Relaxed structures: KMg3ZnAsO3

In KMg3ZnAsO3, one As atom in 4 was replaced by Si or S. All runs used one cell of 36 atoms, in which the atoms and the lattice relaxed.

Si substituting for As in KMg3ZnAsO3 (Amm2), 1 in 4, spin-polarized, relaxed in PBE (VASP):
{"group": "Fmm2", "cell": {"a": 8.99, "b": 13.078, "c": 22.581}, "sites": [["As", "4a", 0, 0, 0.2669], ["As", "8c", 0, 0.2384, 0.4981], ["K", "4a", 0, 0, 0.1296], ["K", "4a", 0, 0, 0.5476], ["K", "8c", 0, 0.2368, 0.8407], ["Mg", "8b", 0.25, 0.25, 0.1649], ["Mg", "8d", 0.2418, 0, 0.9137], ["Mg", "16e", 0.2087, 0.1294, 0.0377], ["Mg", "16e", 0.2295, 0.118, 0.2878], ["O", "8b", 0.25, 0.25, 0.2501], ["O", "8d", 0.2318, 0, 0.9988], ["O", "16e", 0.242, 0.1304, 0.8734], ["O", "16e", 0.2488, 0.1206, 0.1226], ["Si", "4a", 0, 0, 0.7485], ["Zn", "8b", 0.25, 0.25, 0.428], ["Zn", "8d", 0.1728, 0, 0.6663]]}

S substituting for As in KMg3ZnAsO3 (Amm2), 1 in 4, spin-polarized, relaxed in PBE (VASP):
{"group": "Fmm2", "cell": {"a": 9.063, "b": 13.056, "c": 22.436}, "sites": [["As", "4a", 0, 0, 0.2518], ["As", "8c", 0, 0.2404, 0.997], ["K", "4a", 0, 0, 0.0441], ["K", "4a", 0, 0, 0.6339], ["K", "8c", 0, 0.2408, 0.3418], ["Mg", "8b", 0.25, 0.25, 0.1639], ["Mg", "8d", 0.2398, 0, 0.4141], ["Mg", "16e", 0.2093, 0.1307, 0.5374], ["Mg", "16e", 0.2382, 0.1175, 0.7863], ["O", "8b", 0.25, 0.25, 0.2492], ["O", "8d", 0.2319, 0, 0.4994], ["O", "16e", 0.2461, 0.1294, 0.3722], ["O", "16e", 0.2479, 0.1193, 0.6237], ["S", "4a", 0, 0, 0.7695], ["Zn", "8b", 0.25, 0.25, 0.4296], ["Zn", "8d", 0.1726, 0, 0.1661]]}
